Relaxed surfaces of MgCd2Se2S (Cmc21)

Miller indices refer to the conventional cell with roughly a = 12.8 Å, b = 7.3 Å, c = 6.9 Å. A slab's termination, or an adsorbate's site, needn't be the most stable one. Unless it was free, the lattice is the bulk crystal's, which may come from another functional.

A (100) slab (8 Cd, 4 Mg, 4 S and 8 Se atoms), relaxed in r2SCAN:
24
Lattice="6.8722 0 0 0 7.3209 0 0 0 24.8433" pbc="T T F"
Se 4.318 2.274 7.014
Se 0.882 5.047 7.014
Cd 6.738 2.791 7.704
Cd 3.302 4.53 7.704
Mg 3.507 1.11 9.134
Mg 0.071 6.211 9.134
S 1.032 1.155 9.255
S 4.468 6.166 9.255
Se 4.409 2.395 11.223
Se 0.973 4.926 11.223
Cd 0.208 2.375 11.36
Cd 3.644 4.946 11.36
Cd 3.644 1.286 13.483
Cd 0.208 6.035 13.483
Se 0.973 1.266 13.621
Se 4.409 6.055 13.621
S 4.468 2.505 15.588
S 1.032 4.816 15.588
Mg 0.071 2.551 15.709
Mg 3.507 4.77 15.709
Cd 3.302 0.869 17.14
Cd 6.738 6.451 17.14
Se 0.882 1.386 17.829
Se 4.318 5.935 17.829

A (110) slab (8 Cd, 4 Mg, 4 S and 8 Se atoms), relaxed in r2SCAN with the first 8 atoms held:
24
Lattice="6.8722 0 0 0 7.3445 0 0 0 25.0366" pbc="T T F"
S 0.982 4.257 11.42
Mg 3.437 4.254 11.414
Cd 0.125 6.663 11.495
Se 4.336 6.664 11.5
Cd 0.125 3.112 13.537
Se 4.336 3.115 13.54
Se 0.9 0.581 13.695
Cd 3.561 0.584 13.698
Se 4.26 6.954 7.033
Se 0.832 4.124 7.186
Cd 6.679 6.412 7.7
Cd 3.253 4.712 7.797
Cd 3.603 0.727 9.323
Se 0.916 0.726 9.401
Mg 0.024 3.154 9.414
S 4.414 3.17 9.45
Se 0.915 4.368 15.73
Cd 3.6 4.357 15.809
S 4.423 6.807 15.832
Mg 0.029 6.778 15.864
Mg 3.221 0.952 17.324
Cd 6.683 2.632 17.368
S 0.95 0.51 17.815
Se 4.26 3.124 18.032

A (310) slab (12 Cd, 6 Mg, 6 S and 12 Se atoms), relaxed in r2SCAN:
36
Lattice="6.8722 0 0 0 12.6938 0 0 0 23.1275" pbc="T T F"
Se 4.251 1.078 6.923
Se 4.269 9.486 7.063
S 4.409 5.428 7.221
Cd 6.619 1.092 7.802
Mg 6.634 5.419 7.923
Cd 6.635 9.457 7.937
Cd 3.688 3.268 8.257
Mg 3.529 7.384 8.323
Cd 3.685 11.665 8.402
Se 0.984 3.279 8.512
S 1.039 7.372 8.549
Se 0.978 11.655 8.67
Se 4.45 7.459 10.783
Se 4.426 3.102 10.874
S 4.499 11.751 10.894
Cd 0.248 7.441 11.029
Cd 0.214 3.106 11.083
Mg 0.083 11.755 11.104
Mg 3.519 0.994 12.024
Cd 3.65 9.643 12.044
Cd 3.684 5.307 12.099
S 1.063 0.998 12.233
Se 1.014 5.29 12.345
Se 0.989 9.647 12.254
Se 4.414 1.093 14.457
S 4.475 5.377 14.578
Se 4.42 9.469 14.616
Cd 0.249 1.083 14.726
Mg 0.093 5.364 14.804
Cd 0.252 9.481 14.871
Cd 3.199 3.291 15.19
Mg 3.198 7.329 15.205
Cd 3.183 11.656 15.326
S 0.973 7.321 15.906
Se 0.833 3.263 16.065
Se 0.815 11.671 16.205

A (010) slab (12 Cd, 6 Mg, 6 S and 12 Se atoms), relaxed in r2SCAN:
36
Lattice="6.8722 0 0 0 12.7348 0 0 0 23.1219" pbc="T T F"
S 0.956 0 7.073
Se 0.831 4.347 7.083
Se 0.831 8.388 7.083
Mg 3.175 0 7.787
Cd 3.201 4.319 7.951
Cd 3.201 8.415 7.951
Cd 0.254 2.086 8.271
Cd 0.254 10.648 8.271
Se 4.421 2.075 8.516
Mg 0.094 6.367 8.481
Se 4.421 10.659 8.516
S 4.466 6.367 8.705
S 1.083 6.367 10.781
Se 0.992 2.061 10.89
Se 0.992 10.673 10.89
Mg 3.544 6.367 11.001
Cd 3.654 2.052 11.094
Cd 3.654 10.683 11.094
Cd 0.218 4.315 12.028
Cd 0.218 8.419 12.028
Mg 0.108 0 12.121
Se 4.429 4.306 12.231
Se 4.429 8.429 12.231
S 4.519 0 12.341
S 1.03 0 14.417
Mg 3.53 0 14.641
Se 0.985 4.292 14.606
Se 0.985 8.443 14.606
Cd 3.69 4.281 14.851
Cd 3.69 8.454 14.851
Cd 6.637 2.048 15.171
Cd 6.637 10.687 15.171
Mg 6.611 6.367 15.335
Se 4.267 2.021 16.039
S 4.393 6.367 16.049
Se 4.267 10.714 16.039
